Relaxed point defects in AgInCdS3 (Pna21)

Each is one defect in a periodic cell, named by the atoms that it adds and removes. Nearby atoms may have rearranged, and its site needn't be the most stable one. Unless it was free, the lattice is the bulk crystal's, which may come from another functional.

One In vacancy (Ag16Cd16In15S48, net moment 1 μB), relaxed in r2SCAN:
95
Lattice="0 8.3131 -6.7557 0 8.3131 6.7557 21.2838 0 0" pbc="T T T"
S 18.306 7.139 -4.362
S 11.172 7.314 -4.28
S 14.833 9.31 -4.26
S 18.472 11.331 -4.28
S 7.642 5.283 -4.219
S 11.268 11.408 -4.16
S 4.076 7.384 -4.119
S 7.737 9.445 -4.134
S 4.082 11.499 -4.105
S 0.596 9.33 -4.041
Cd 17.078 5.081 -3.477
In 20.846 11.558 -3.511
Ag 13.586 7.23 -3.401
Cd 17.255 9.269 -3.446
In 10.095 9.352 -3.384
In 13.638 11.309 -3.415
Ag 10.061 5.191 -3.331
Ag 20.699 7.198 -3.337
Cd 6.503 7.368 -3.302
In 2.974 9.447 -3.296
Cd 6.498 11.518 -3.309
Ag 2.868 5.297 -3.128
S 13.596 2.966 -0.954
S 20.625 4.108 -0.996
S 20.592 6.212 -0.986
S 20.744 11.488 -0.996
S 16.937 5.032 -0.933
S 17.316 9.084 -0.895
S 10.088 9.345 -0.898
S 13.703 11.284 -0.937
S 17.163 13.454 -0.928
S 2.988 1.177 -0.803
S 10.013 5.226 -0.768
S 13.486 7.203 -0.841
S 6.498 7.318 -0.752
S 3.066 9.421 -0.814
S 6.567 11.558 -0.756
S 10.044 13.532 -0.761
S 2.949 13.614 -0.817
S 13.539 15.515 -0.836
S 6.519 15.627 -0.77
S 6.528 3.23 -0.742
S 2.778 5.285 -0.677
In 18.307 6.91 -0.154
In 0.565 13.525 -0.154
Cd 14.854 0.948 -0.065
Ag 18.431 3.077 -0.106
Cd 14.883 9.198 -0.061
Ag 18.329 11.308 -0.105
Cd 14.758 13.421 -0.076
In 18.335 15.464 -0.083
Ag 11.223 3.105 0.04
Cd 14.589 5.09 -0.002
In 7.66 5.287 0.044
In 11.152 7.305 -0.01
Ag 11.314 11.417 0.006
In 11.199 15.603 -0.01
Ag 7.717 1.119 0.068
Cd 4.087 3.34 0.082
Cd 4.074 7.235 0.095
Ag 7.713 9.416 0.07
Cd 4.16 11.545 0.079
In 7.691 13.609 0.056
Cd 4.124 15.699 0.078
Ag 0.79 0.606 0.265
Ag 0.921 9.937 0.349
S 0.584 5.137 2.134
S 18.376 7.133 2.337
S 0.649 13.535 2.309
S 14.731 5.072 2.538
S 7.62 5.29 2.528
S 11.168 7.305 2.475
S 14.831 9.298 2.495
S 18.385 11.363 2.456
S 14.67 13.386 2.474
S 7.732 9.444 2.624
S 11.255 11.388 2.568
S 4.096 11.523 2.641
S 4.029 7.417 2.658
S 0.544 9.523 2.767
Ag 20.851 7.132 3.169
Cd 17.189 5.07 3.263
Cd 17.261 9.227 3.279
In 13.622 11.305 3.32
In 20.671 11.691 3.348
Ag 10.024 5.204 3.434
Ag 2.654 5.264 3.422
Ag 13.575 7.223 3.358
Cd 6.46 7.375 3.427
In 10.09 9.342 3.376
In 2.952 9.487 3.468
Cd 6.511 11.517 3.464
S 20.669 7.254 5.791
S 17.28 9.24 5.847
S 10.091 9.313 5.86
